Relaxed surfaces of TaHfPS (Imm2)

Miller indices refer to the conventional cell with roughly a = 3.4 Å, b = 3.4 Å, c = 11.6 Å. A slab's termination, or an adsorbate's site, needn't be the most stable one. Unless it was free, the lattice is the bulk crystal's, which may come from another functional.

A (001) slab (3 Hf, 3 P, 3 S and 3 Ta atoms), relaxed in r2SCAN with the first 4 atoms held:
12
Lattice="3.3285 0 0 0 3.3785 0 0 0 30.623" pbc="T T F"
S 1.664 0 13.348
Hf 0 1.689 14.359
P 0 0 16.326
Ta 1.664 1.689 17.275
S 0 1.689 7.455
Hf 1.664 0 8.506
P 1.664 1.689 10.474
Ta 0 0 11.431
S 0 1.689 19.19
Hf 1.664 0 20.222
P 1.664 1.689 22.221
Ta 0 0 22.958

A (103) slab (6 Hf, 6 P, 6 S and 6 Ta atoms), relaxed in r2SCAN with the first 8 atoms held:
24
Lattice="3.3785 0 0 -1.6892 7.6893 0 0 0 28.9341" pbc="T T F"
Hf 0 5.595 12.563
Ta 1.689 1.204 13.191
S 1.689 3.745 13.172
P 1.689 7.091 13.84
Hf 0 3.434 15.094
S 1.689 1.584 15.704
Ta 0 6.732 15.722
P 1.689 4.93 16.371
Hf 1.689 2.299 7.596
S 0 0.306 7.867
Ta 1.689 5.425 8.268
P 0 3.725 8.805
Hf 1.689 0.092 9.923
S 1.689 5.928 10.639
Ta 1.689 3.359 10.681
P 0 1.531 11.298
Hf 0 1.25 17.619
Ta 0 4.59 18.269
S 0 7.099 18.278
P 1.689 2.788 18.791
Hf 1.689 6.739 20.237
Ta 0 2.339 20.572
S 0 4.871 20.821
P 1.689 0.736 21.383

A (105) slab (7 Hf, 7 P, 7 S and 7 Ta atoms), relaxed in r2SCAN with the first 12 atoms held:
28
Lattice="3.3785 0 0 -1.6892 10.1705 0 0 0 28.0922" pbc="T T F"
Hf 0 6.408 11.328
S 1.689 4.466 11.458
Ta 0 9.447 12.757
P 1.689 7.539 12.937
Hf 0 3.685 13.241
S 1.689 1.742 13.371
Ta 0 6.724 14.671
P 1.689 4.816 14.851
Hf 0 0.962 15.155
S 0 9.19 15.285
Ta 0 4 16.584
P 1.689 2.093 16.765
S 1.689 10.024 7.503
Hf 1.689 1.79 7.661
Ta 1.689 4.591 9.053
P 0 2.832 9.179
Hf 0 9.164 9.332
S 1.689 7.12 9.417
Ta 1.689 1.973 10.875
P 0 0.048 11.002
Hf 1.689 8.385 17.056
S 0 6.436 17.21
Ta 0 1.294 18.432
P 0 9.65 18.595
Hf 1.689 5.647 19.029
S 0 3.694 19.164
Ta 1.689 8.644 20.097
P 0 6.937 20.596

A (112) slab (7 Hf, 7 P, 7 S and 7 Ta atoms), relaxed in r2SCAN with the first 12 atoms held:
28
Lattice="4.7427 0 0 -0.0354 6.3103 0 0 0 28.5637" pbc="T T F"
P 0.071 2.756 11.915
S 3.61 5.861 11.895
Hf 1.274 0.488 12.274
Ta 2.442 3.636 12.272
P 2.477 1.865 14.112
S 1.274 4.97 14.092
Ta 0.106 2.745 14.469
Hf 3.645 5.907 14.472
P 0.141 0.974 16.31
S 3.681 4.079 16.289
Ta 2.513 1.854 16.666
Hf 1.309 5.016 16.669
S 3.487 1.316 7.385
P 0.145 4.622 7.447
Hf 1.182 2.346 7.905
Ta 2.488 5.403 8.077
S 1.256 0.472 9.681
P 2.411 3.619 9.739
Hf 3.616 1.376 10.028
Ta 0.052 4.536 10.039
P 2.603 0.087 18.419
S 1.338 3.183 18.482
Ta 0.224 0.944 18.903
Hf 3.709 4.121 18.957
Ta 2.474 0.065 20.796
S 3.707 2.226 20.877
P 0.121 5.507 20.941
Hf 1.359 3.149 20.957
